Relaxed structures from a DFT study of one Na atom on free-standing monolayer h-BN with a single B vacancy, at 6% biaxial tension

They can include metastable forms and reference structures, such as a clean host or a free molecule. Learned potentials proposed many of the starting structures, and made any amorphous part.

A slab (B35N36Na), relaxed in r2SCAN+rVV10:
72
Lattice="15.8962 0 0 -7.9481 13.7665 0 0 0 14" pbc="T T F"
B 5.333 -0.001 6.204
B 7.947 0.001 6.202
B 10.561 -0.001 6.204
N 2.667 1.541 6.217
N 5.311 1.532 6.206
N 7.947 1.531 6.204
N 10.582 1.532 6.207
N 13.226 1.541 6.219
B 3.983 2.301 6.206
B 6.627 2.298 6.203
B 9.267 2.298 6.203
B 11.911 2.3 6.208
B -1.348 2.365 6.221
B 1.345 2.365 6.22
N 3.982 3.835 6.206
N 6.625 3.826 6.204
N 9.268 3.826 6.204
N 11.912 3.835 6.207
N -1.348 3.891 6.207
N 1.345 3.891 6.207
B -2.667 4.62 6.204
B -0.001 4.631 6.203
B 2.664 4.62 6.204
B 5.302 4.591 6.203
B 7.947 4.589 6.202
B 10.591 4.591 6.203
N -2.656 6.136 6.202
N -0.002 6.144 6.201
N 2.653 6.136 6.202
N 5.299 6.118 6.203
N 7.947 6.115 6.203
N 10.595 6.118 6.203
B -1.328 6.896 6.2
B 1.325 6.896 6.2
B 3.973 6.883 6.201
B 6.623 6.878 6.202
B 9.271 6.878 6.202
B 11.92 6.883 6.201
N -3.963 8.4 6.202
N -1.322 8.415 6.201
N 1.319 8.415 6.201
N 3.96 8.4 6.202
N 6.617 8.399 6.205
N 9.276 8.399 6.205
B -5.282 9.148 6.203
B 5.279 9.148 6.203
B -2.641 9.17 6.2
B -0.001 9.178 6.2
B 2.638 9.17 6.2
B 7.947 9.166 6.205
N -5.253 10.655 6.206
N -2.629 10.695 6.201
N -0.002 10.703 6.201
N 2.626 10.695 6.2
N 5.25 10.655 6.206
N 7.947 10.685 6.215
B -6.575 11.418 6.218
B 6.572 11.42 6.219
B -3.939 11.451 6.203
B -1.314 11.468 6.2
B 1.312 11.468 6.2
B 3.937 11.452 6.202
N -3.907 12.987 6.206
N -1.308 12.998 6.203
N 1.305 12.998 6.202
N 3.904 12.987 6.207
B 5.226 13.75 6.221
B -5.228 13.751 6.219
N -0.001 1.821 6.317
N -6.372 12.856 6.313
N 6.371 12.857 6.315
Na -7.948 13.765 7.8
